Relaxed structures from a DFT study of HCHO adsorbed on bare TiN(100)

They can include metastable forms and reference structures, such as a clean host or a free molecule. Learned potentials proposed many of the starting structures, and made any amorphous part.

A slab (CH2N52OTi52), relaxed in r2SCAN+rVV10 with the first 52 atoms held:
108
Lattice="10.77 0 0 0 10.77 0 0 0 23" pbc="T T F"
N 0 0 5
Ti 2.071 0.414 5
N 4.142 0.828 5
Ti 6.213 1.243 5
N 8.285 1.657 5
Ti 10.356 2.071 5
N 1.657 2.485 5
Ti 3.728 2.9 5
N 5.799 3.314 5
Ti 7.87 3.728 5
N 9.941 4.142 5
Ti 1.243 4.557 5
N 3.314 4.971 5
Ti 5.385 5.385 5
N 7.456 5.799 5
Ti 9.527 6.213 5
N 0.828 6.628 5
Ti 2.9 7.042 5
N 4.971 7.456 5
Ti 7.042 7.87 5
N 9.113 8.285 5
Ti 0.414 8.699 5
N 2.485 9.113 5
Ti 4.557 9.527 5
N 6.628 9.941 5
Ti 8.699 10.356 5
Ti 0 0 7.112
N 2.071 0.414 7.112
Ti 4.142 0.828 7.112
N 6.213 1.243 7.112
Ti 8.285 1.657 7.112
N 10.356 2.071 7.112
Ti 1.657 2.485 7.112
N 3.728 2.9 7.112
Ti 5.799 3.314 7.112
N 7.87 3.728 7.112
Ti 9.941 4.142 7.112
N 1.243 4.557 7.112
Ti 3.314 4.971 7.112
N 5.385 5.385 7.112
Ti 7.456 5.799 7.112
N 9.527 6.213 7.112
Ti 0.828 6.628 7.112
N 2.9 7.042 7.112
Ti 4.971 7.456 7.112
N 7.042 7.87 7.112
Ti 9.113 8.285 7.112
N 0.414 8.699 7.112
Ti 2.485 9.113 7.112
N 4.557 9.527 7.112
Ti 6.628 9.941 7.112
N 8.699 10.356 7.112
N 10.768 0.004 9.236
Ti 2.067 0.442 9.221
N 4.138 0.831 9.242
Ti 6.202 1.242 9.221
N 8.286 1.657 9.241
Ti 10.376 2.099 9.213
Ti 3.697 2.894 9.221
N 5.798 3.314 9.245
Ti 7.899 3.732 9.224
Ti 1.223 4.528 9.212
N 3.312 4.971 9.238
Ti 5.397 5.386 9.221
N 7.461 5.797 9.245
Ti 9.531 6.19 9.225
N 0.83 6.623 9.24
Ti 2.904 7.042 9.222
N 4.972 7.455 9.237
Ti 7.043 7.869 9.226
N 9.116 8.279 9.239
Ti 0.415 8.699 9.215
N 2.482 9.12 9.242
Ti 4.555 9.527 9.227
N 6.626 9.942 9.237
Ti 8.693 10.356 9.223
N 1.656 2.487 9.277
N 9.945 4.139 9.259
Ti 4.136 0.835 11.235
Ti 8.273 1.65 11.225
Ti 5.803 3.315 11.227
Ti 3.32 4.976 11.219
Ti 7.462 5.794 11.24
Ti 0.832 6.641 11.224
Ti 4.971 7.454 11.23
Ti 9.117 8.288 11.228
Ti 2.483 9.106 11.228
Ti 6.628 9.942 11.231
Ti 10.764 10.762 11.218
N 10.325 2.029 11.266
N 1.269 4.601 11.265
N 2.067 0.416 11.373
N 6.206 1.241 11.378
N 3.726 2.905 11.375
N 7.875 3.721 11.392
N 5.392 5.385 11.379
N 9.535 6.21 11.389
N 2.904 7.045 11.379
N 7.044 7.87 11.381
N 0.415 8.7 11.378
N 4.555 9.527 11.381
N 8.694 10.353 11.379
Ti 9.952 4.136 11.452
Ti 1.646 2.492 11.576
O 1.135 2.833 13.292
C 10.728 3.617 13.483
H 10.008 3.027 14.071
H 0.224 4.507 14.074

A slab (CH2N52OTi52), relaxed in r2SCAN+rVV10 with the first 52 atoms held:
108
Lattice="10.77 0 0 0 10.77 0 0 0 23" pbc="T T F"
N 0 0 5
Ti 2.071 0.414 5
N 4.142 0.828 5
Ti 6.213 1.243 5
N 8.285 1.657 5
Ti 10.356 2.071 5
N 1.657 2.485 5
Ti 3.728 2.9 5
N 5.799 3.314 5
Ti 7.87 3.728 5
N 9.941 4.142 5
Ti 1.243 4.557 5
N 3.314 4.971 5
Ti 5.385 5.385 5
N 7.456 5.799 5
Ti 9.527 6.213 5
N 0.828 6.628 5
Ti 2.9 7.042 5
N 4.971 7.456 5
Ti 7.042 7.87 5
N 9.113 8.285 5
Ti 0.414 8.699 5
N 2.485 9.113 5
Ti 4.557 9.527 5
N 6.628 9.941 5
Ti 8.699 10.356 5
Ti 0 0 7.112
N 2.071 0.414 7.112
Ti 4.142 0.828 7.112
N 6.213 1.243 7.112
Ti 8.285 1.657 7.112
N 10.356 2.071 7.112
Ti 1.657 2.485 7.112
N 3.728 2.9 7.112
Ti 5.799 3.314 7.112
N 7.87 3.728 7.112
Ti 9.941 4.142 7.112
N 1.243 4.557 7.112
Ti 3.314 4.971 7.112
N 5.385 5.385 7.112
Ti 7.456 5.799 7.112
N 9.527 6.213 7.112
Ti 0.828 6.628 7.112
N 2.9 7.042 7.112
Ti 4.971 7.456 7.112
N 7.042 7.87 7.112
Ti 9.113 8.285 7.112
N 0.414 8.699 7.112
Ti 2.485 9.113 7.112
N 4.557 9.527 7.112
Ti 6.628 9.941 7.112
N 8.699 10.356 7.112
Ti 2.074 0.387 9.22
N 4.142 0.831 9.235
Ti 6.215 1.25 9.214
N 8.284 1.655 9.234
Ti 10.353 2.059 9.226
N 1.657 2.484 9.234
Ti 3.737 2.9 9.211
N 5.799 3.315 9.232
Ti 7.862 3.728 9.214
N 9.941 4.138 9.236
Ti 1.241 4.569 9.22
N 3.311 4.977 9.235
Ti 5.383 5.378 9.214
N 7.457 5.799 9.234
Ti 9.533 6.221 9.229
N 0.827 6.631 9.232
Ti 2.887 7.062 9.226
N 4.972 7.457 9.239
Ti 7.046 7.869 9.224
N 9.118 8.286 9.235
Ti 0.429 8.697 9.202
Ti 4.542 9.53 9.212
N 6.624 9.942 9.234
Ti 8.708 10.353 9.229
N 0.004 10.765 9.238
N 2.487 9.113 9.288
Ti 10.758 0.084 11.227
Ti 4.14 0.858 11.224
Ti 8.272 1.652 11.225
Ti 1.662 2.512 11.218
Ti 5.799 3.317 11.227
Ti 9.936 4.12 11.228
Ti 3.322 4.966 11.22
Ti 7.46 5.789 11.225
Ti 0.823 6.538 11.234
Ti 4.99 7.437 11.229
Ti 9.014 8.279 11.22
Ti 6.612 9.95 11.222
N 2.073 0.44 11.338
N 2.909 7.028 11.33
N 6.215 1.252 11.375
N 10.353 2.075 11.39
N 3.736 2.903 11.375
N 7.864 3.726 11.377
N 1.246 4.551 11.394
N 5.385 5.378 11.376
N 9.512 6.211 11.382
N 7.031 7.866 11.391
Ti 2.62 9.151 11.424
N 4.568 9.538 11.397
N 8.697 10.358 11.39
N 0.358 8.674 11.556
C 0.761 8.429 12.973
H 0.788 7.298 13.188
O 1.978 8.97 13.248
H 10.742 8.782 13.668

A slab (CH2N52OTi52), relaxed in rev-vdW-DF2 with the first 52 atoms held:
108
Lattice="10.7851 0 0 0 10.7851 0 0 0 23.0322" pbc="T T F"
N 0 0 5.007
Ti 2.074 0.415 5.007
N 4.148 0.829 5.007
Ti 6.222 1.245 5.007
N 8.297 1.659 5.007
Ti 10.37 2.074 5.007
N 1.659 2.489 5.007
Ti 3.733 2.904 5.007
N 5.807 3.319 5.007
Ti 7.881 3.733 5.007
N 9.955 4.148 5.007
Ti 1.245 4.563 5.007
N 3.319 4.978 5.007
Ti 5.393 5.393 5.007
N 7.466 5.807 5.007
Ti 9.54 6.222 5.007
N 0.829 6.637 5.007
Ti 2.904 7.052 5.007
N 4.978 7.466 5.007
Ti 7.052 7.881 5.007
N 9.126 8.297 5.007
Ti 0.415 8.711 5.007
N 2.489 9.126 5.007
Ti 4.563 9.54 5.007
N 6.637 9.955 5.007
Ti 8.711 10.37 5.007
Ti 0 0 7.122
N 2.074 0.415 7.122
Ti 4.148 0.829 7.122
N 6.222 1.245 7.122
Ti 8.297 1.659 7.122
N 10.37 2.074 7.122
Ti 1.659 2.489 7.122
N 3.733 2.904 7.122
Ti 5.807 3.319 7.122
N 7.881 3.733 7.122
Ti 9.955 4.148 7.122
N 1.245 4.563 7.122
Ti 3.319 4.978 7.122
N 5.393 5.393 7.122
Ti 7.466 5.807 7.122
N 9.54 6.222 7.122
Ti 0.829 6.637 7.122
N 2.904 7.052 7.122
Ti 4.978 7.466 7.122
N 7.052 7.881 7.122
Ti 9.126 8.297 7.122
N 0.415 8.711 7.122
Ti 2.489 9.126 7.122
N 4.563 9.54 7.122
Ti 6.637 9.955 7.122
N 8.711 10.37 7.122
Ti 2.063 0.414 9.229
Ti 6.241 1.272 9.223
Ti 10.343 2.07 9.233
Ti 3.764 2.909 9.229
Ti 7.862 3.706 9.224
Ti 1.255 4.564 9.228
Ti 5.396 5.365 9.23
N 7.469 5.803 9.249
Ti 9.546 6.222 9.231
Ti 2.905 7.052 9.234
Ti 7.052 7.881 9.223
Ti 0.414 8.712 9.234
Ti 4.559 9.54 9.23
Ti 8.708 10.393 9.233
N 10.78 0.002 9.258
N 4.15 0.829 9.25
N 8.293 1.662 9.273
N 1.661 2.489 9.257
N 5.809 3.317 9.294
N 9.954 4.147 9.254
N 3.323 4.976 9.256
N 0.831 6.637 9.25
N 4.981 7.459 9.254
N 9.123 8.302 9.252
N 2.488 9.127 9.25
N 6.636 9.96 9.253
Ti 4.142 0.822 11.233
Ti 1.656 2.487 11.24
Ti 9.967 4.155 11.239
Ti 3.322 4.973 11.249
Ti 7.474 5.815 11.232
Ti 0.83 6.637 11.244
Ti 4.981 7.472 11.242
Ti 9.122 8.294 11.241
Ti 2.488 9.127 11.244
Ti 6.633 9.943 11.238
Ti 10.78 0.004 11.254
N 6.196 1.198 11.284
N 7.913 3.776 11.284
N 2.067 0.415 11.392
Ti 8.289 1.662 11.449
N 10.367 2.081 11.405
N 3.734 2.898 11.389
N 1.252 4.564 11.392
N 5.397 5.393 11.387
N 9.545 6.225 11.392
N 2.905 7.052 11.394
N 7.051 7.88 11.391
N 0.413 8.711 11.395
N 4.559 9.537 11.392
N 8.704 10.372 11.403
Ti 5.814 3.315 11.583
O 6.335 2.966 13.304
C 7.512 2.182 13.502
H 7.247 1.283 14.093
H 8.242 2.774 14.089

A slab (CH2N52OTi52), relaxed in vdW-DF2 with the first 52 atoms held:
108
Lattice="11.0371 0 0 0 11.0371 0 0 0 23.5704" pbc="T T F"
N 0 0 5.124
Ti 2.122 0.424 5.124
N 4.245 0.849 5.124
Ti 6.367 1.274 5.124
N 8.491 1.698 5.124
Ti 10.613 2.122 5.124
N 1.698 2.547 5.124
Ti 3.821 2.972 5.124
N 5.943 3.396 5.124
Ti 8.065 3.821 5.124
N 10.188 4.245 5.124
Ti 1.274 4.67 5.124
N 3.396 5.094 5.124
Ti 5.519 5.519 5.124
N 7.641 5.943 5.124
Ti 9.763 6.367 5.124
N 0.849 6.792 5.124
Ti 2.972 7.217 5.124
N 5.094 7.641 5.124
Ti 7.217 8.065 5.124
N 9.339 8.491 5.124
Ti 0.424 8.915 5.124
N 2.547 9.339 5.124
Ti 4.67 9.763 5.124
N 6.792 10.188 5.124
Ti 8.915 10.613 5.124
Ti 0 0 7.288
N 2.122 0.424 7.288
Ti 4.245 0.849 7.288
N 6.367 1.274 7.288
Ti 8.491 1.698 7.288
N 10.613 2.122 7.288
Ti 1.698 2.547 7.288
N 3.821 2.972 7.288
Ti 5.943 3.396 7.288
N 8.065 3.821 7.288
Ti 10.188 4.245 7.288
N 1.274 4.67 7.288
Ti 3.396 5.094 7.288
N 5.519 5.519 7.288
Ti 7.641 5.943 7.288
N 9.763 6.367 7.288
Ti 0.849 6.792 7.288
N 2.972 7.217 7.288
Ti 5.094 7.641 7.288
N 7.217 8.065 7.288
Ti 9.339 8.491 7.288
N 0.424 8.915 7.288
Ti 2.547 9.339 7.288
N 4.67 9.763 7.288
Ti 6.792 10.188 7.288
N 8.915 10.613 7.288
Ti 2.107 0.425 9.447
Ti 3.864 2.978 9.45
Ti 1.288 4.669 9.446
Ti 9.77 6.366 9.448
Ti 7.216 8.065 9.439
Ti 4.664 9.765 9.446
N 11.03 0.003 9.486
N 4.245 0.849 9.476
Ti 6.394 1.312 9.45
N 8.487 1.7 9.487
Ti 10.573 2.118 9.453
N 1.699 2.547 9.488
N 5.944 3.395 9.501
Ti 8.037 3.784 9.451
N 10.188 4.244 9.48
N 3.401 5.091 9.484
Ti 5.524 5.481 9.451
N 7.644 5.94 9.476
N 0.851 6.791 9.477
Ti 2.973 7.216 9.453
N 5.098 7.633 9.483
N 9.335 8.496 9.48
Ti 0.423 8.916 9.453
N 2.545 9.341 9.477
N 6.79 10.192 9.48
Ti 8.909 10.645 9.454
Ti 11.03 0.006 11.526
Ti 4.238 0.844 11.499
N 6.34 1.228 11.54
Ti 1.693 2.544 11.511
N 8.097 3.864 11.54
Ti 10.201 4.254 11.505
Ti 3.405 5.084 11.521
Ti 7.645 5.952 11.498
Ti 0.851 6.792 11.514
Ti 5.095 7.649 11.512
Ti 9.336 8.485 11.511
Ti 2.545 9.342 11.514
Ti 6.789 10.173 11.504
N 2.115 0.425 11.649
N 1.28 4.671 11.647
N 5.524 5.513 11.649
N 9.768 6.372 11.647
N 2.973 7.217 11.649
N 7.215 8.065 11.647
N 4.665 9.758 11.646
N 10.604 2.131 11.668
N 3.826 2.966 11.651
N 0.422 8.915 11.65
N 8.904 10.62 11.666
Ti 8.48 1.703 11.767
Ti 5.956 3.389 11.913
O 6.493 3.029 13.642
C 7.701 2.222 13.851
H 7.413 1.341 14.439
H 8.403 2.822 14.443

A slab (CH2N52OTi52), relaxed in RPBE with the first 52 atoms held:
108
Lattice="10.896 0 0 0 10.896 0 0 0 23.2691" pbc="T T F"
N 0 0 5.058
Ti 2.095 0.419 5.058
N 4.191 0.838 5.058
Ti 6.286 1.258 5.058
N 8.382 1.676 5.058
Ti 10.477 2.095 5.058
N 1.676 2.514 5.058
Ti 3.772 2.934 5.058
N 5.867 3.353 5.058
Ti 7.962 3.772 5.058
N 10.057 4.191 5.058
Ti 1.258 4.61 5.058
N 3.353 5.029 5.058
Ti 5.448 5.448 5.058
N 7.543 5.867 5.058
Ti 9.639 6.286 5.058
N 0.838 6.706 5.058
Ti 2.934 7.124 5.058
N 5.029 7.543 5.058
Ti 7.124 7.962 5.058
N 9.22 8.382 5.058
Ti 0.419 8.801 5.058
N 2.514 9.22 5.058
Ti 4.61 9.639 5.058
N 6.706 10.057 5.058
Ti 8.801 10.477 5.058
Ti 0 0 7.195
N 2.095 0.419 7.195
Ti 4.191 0.838 7.195
N 6.286 1.258 7.195
Ti 8.382 1.676 7.195
N 10.477 2.095 7.195
Ti 1.676 2.514 7.195
N 3.772 2.934 7.195
Ti 5.867 3.353 7.195
N 7.962 3.772 7.195
Ti 10.057 4.191 7.195
N 1.258 4.61 7.195
Ti 3.353 5.029 7.195
N 5.448 5.448 7.195
Ti 7.543 5.867 7.195
N 9.639 6.286 7.195
Ti 0.838 6.706 7.195
N 2.934 7.124 7.195
Ti 5.029 7.543 7.195
N 7.124 7.962 7.195
Ti 9.22 8.382 7.195
N 0.419 8.801 7.195
Ti 2.514 9.22 7.195
N 4.61 9.639 7.195
Ti 6.706 10.057 7.195
N 8.801 10.477 7.195
Ti 2.082 0.419 9.329
N 4.192 0.838 9.343
Ti 6.308 1.289 9.325
Ti 10.445 2.091 9.332
Ti 3.807 2.94 9.328
Ti 7.94 3.741 9.325
N 10.056 4.19 9.347
Ti 1.27 4.609 9.328
N 3.358 5.026 9.349
Ti 5.452 5.416 9.329
N 7.546 5.862 9.342
Ti 9.645 6.286 9.329
N 0.84 6.705 9.342
Ti 2.936 7.124 9.333
N 5.032 7.536 9.347
Ti 7.124 7.962 9.322
N 9.217 8.387 9.344
Ti 0.418 8.802 9.333
N 2.513 9.221 9.342
Ti 4.605 9.639 9.328
N 6.704 10.063 9.346
Ti 8.797 10.503 9.333
N 10.89 0.003 9.351
N 8.378 1.679 9.371
N 1.678 2.514 9.35
N 5.869 3.351 9.386
Ti 4.183 0.831 11.339
Ti 1.671 2.512 11.347
Ti 10.073 4.2 11.345
Ti 7.551 5.877 11.339
Ti 5.031 7.55 11.348
Ti 9.216 8.379 11.348
Ti 6.701 10.041 11.344
Ti 10.891 0.005 11.362
N 6.257 1.209 11.403
N 7.995 3.818 11.403
Ti 3.357 5.022 11.357
Ti 0.838 6.706 11.351
Ti 2.514 9.221 11.351
N 2.087 0.419 11.517
N 10.474 2.103 11.531
N 3.773 2.928 11.515
N 1.265 4.612 11.516
N 5.452 5.447 11.513
N 9.644 6.29 11.516
N 2.935 7.125 11.519
N 7.123 7.961 11.516
N 0.417 8.801 11.519
N 4.604 9.634 11.516
N 8.793 10.478 11.529
Ti 8.37 1.683 11.582
Ti 5.881 3.345 11.724
O 6.392 3.003 13.464
C 7.58 2.211 13.656
H 8.305 2.804 14.248
H 7.314 1.315 14.251
